Relaxed structures: Im-3m Na(110) on Im-3m Nb(110)

8 cells of Na(110) on 13 of Nb(110), with [1-11] along [3-3-1]; the film is strained by +2.1% and −1.3% in the plane and +0.1% along its normal. The learned potential PET-MAD placed the film on the substrate, for up to three pairs of terminations. DFT then relaxed up to 6 Å on each side of the interface, with the rest of the substrate held and the rest of the film rigid, and the same atoms of each slab alone.

The interface (Na32Nb65), relaxed in r2SCAN+rVV10:
97
Lattice="-6.6568 2.6897 0 -3.8039 -13.4487 0 0 0 34.56" pbc="T T F"
Nb -7.61 -10.763 6.797
Nb -4.757 -10.763 6.797
Nb -8.561 -8.073 6.797
Nb -5.708 -8.073 6.797
Nb -2.855 -8.073 6.797
Nb -6.659 -5.383 6.797
Nb -3.806 -5.383 6.797
Nb -7.61 -2.694 6.797
Nb -4.757 -2.694 6.797
Nb -1.904 -2.694 6.797
Nb -5.708 -0.004 6.797
Nb -2.855 -0.004 6.797
Nb -0.003 -0.004 6.797
Nb -5.708 -12.105 9.022
Nb -9.512 -9.416 9.022
Nb -6.659 -9.416 9.022
Nb -3.806 -9.416 9.022
Nb -7.61 -6.726 9.022
Nb -4.757 -6.726 9.022
Nb -1.904 -6.726 9.022
Nb -5.708 -4.036 9.022
Nb -2.855 -4.036 9.022
Nb -6.659 -1.346 9.022
Nb -3.806 -1.346 9.022
Nb -0.953 -1.346 9.022
Nb -4.757 1.343 9.022
Nb -7.608 -10.759 11.369
Nb -4.755 -10.759 11.369
Nb -8.559 -8.069 11.369
Nb -5.706 -8.069 11.369
Nb -2.853 -8.069 11.369
Nb -6.657 -5.38 11.369
Nb -3.804 -5.38 11.369
Nb -7.608 -2.69 11.369
Nb -4.755 -2.69 11.369
Nb -1.902 -2.69 11.369
Nb -5.706 0 11.369
Nb -2.853 0 11.369
Nb 0 0 11.369
Nb -5.711 -12.102 13.671
Nb -9.509 -9.415 13.672
Nb -6.654 -9.418 13.671
Nb -3.805 -9.419 13.668
Nb -7.609 -6.722 13.661
Nb -4.759 -6.72 13.668
Nb -1.909 -6.721 13.671
Nb -5.707 -4.035 13.671
Nb -2.848 -4.038 13.673
Nb -6.653 -1.351 13.669
Nb -3.804 -1.351 13.662
Nb -0.951 -1.341 13.666
Nb -4.76 1.349 13.669
Nb -8.498 -8.091 15.918
Nb -2.914 -8.077 15.942
Nb -6.685 -5.353 15.923
Nb -4.744 -2.72 15.937
Nb -1.832 -2.693 15.942
Nb -2.919 0.008 15.909
Nb -7.611 -10.765 16.002
Nb -4.791 -10.763 15.973
Nb -10.443 -10.745 15.96
Nb -5.68 -8.065 15.968
Nb -3.78 -5.39 15.994
Nb -7.639 -2.678 15.993
Nb -5.72 -0.006 15.968
Na -6.208 -9.463 18.907
Na -9.534 -8.087 18.912
Na -2.26 -7.1 18.907
Na -5.643 -5.899 18.911
Na -2.682 -3.456 18.907
Na -5.947 -1.979 18.904
Na -2.096 0.282 18.918
Na -5.457 1.579 18.911
Na -4.261 -8.307 21.92
Na -7.595 -6.965 21.938
Na -0.721 -2.255 21.927
Na -4.041 -0.904 21.936
Na -4.39 -12.002 22.014
Na -7.722 -10.661 21.997
Na -4.16 -4.613 22.01
Na -7.475 -3.254 22.007
Na -5.998 -9.483 24.921
Na -9.326 -8.138 24.921
Na -2.55 -7.129 24.921
Na -5.879 -5.784 24.921
Na -2.432 -3.431 24.921
Na -5.76 -2.086 24.921
Na -2.313 0.268 24.921
Na -5.641 1.613 24.921
Na -4.393 -12 27.88
Na -7.721 -10.655 27.88
Na -4.274 -8.302 27.88
Na -7.602 -6.957 27.88
Na -4.155 -4.603 27.88
Na -7.483 -3.259 27.88
Na -0.708 -2.25 27.88
Na -4.036 -0.905 27.88

The strained slab of Im-3m Na(110) alone (Na32), relaxed in r2SCAN+rVV10:
32
Lattice="-6.6568 2.6897 0 -3.8039 -13.4487 0 0 0 22.4" pbc="T T F"
Na -6 -9.499 6.8
Na -9.333 -8.152 6.83
Na -2.546 -7.147 6.839
Na -5.881 -5.805 6.789
Na -2.416 -3.455 6.796
Na -5.737 -2.112 6.798
Na -2.327 0.249 6.791
Na -5.63 1.602 6.768
Na -4.406 -12.012 9.715
Na -7.738 -10.669 9.731
Na -4.244 -8.361 9.731
Na -7.558 -6.985 9.721
Na -4.128 -4.648 9.709
Na -7.452 -3.291 9.719
Na -0.702 -2.247 9.703
Na -4.048 -0.936 9.702
Na -6.001 -9.487 12.673
Na -9.33 -8.142 12.673
Na -2.554 -7.133 12.673
Na -5.882 -5.788 12.673
Na -2.435 -3.435 12.673
Na -5.764 -2.09 12.673
Na -2.316 0.264 12.673
Na -5.645 1.609 12.673
Na -4.396 -12.004 15.632
Na -7.725 -10.659 15.632
Na -4.277 -8.306 15.632
Na -7.606 -6.961 15.632
Na -4.159 -4.608 15.632
Na -7.487 -3.263 15.632
Na -0.711 -2.254 15.632
Na -4.04 -0.909 15.632
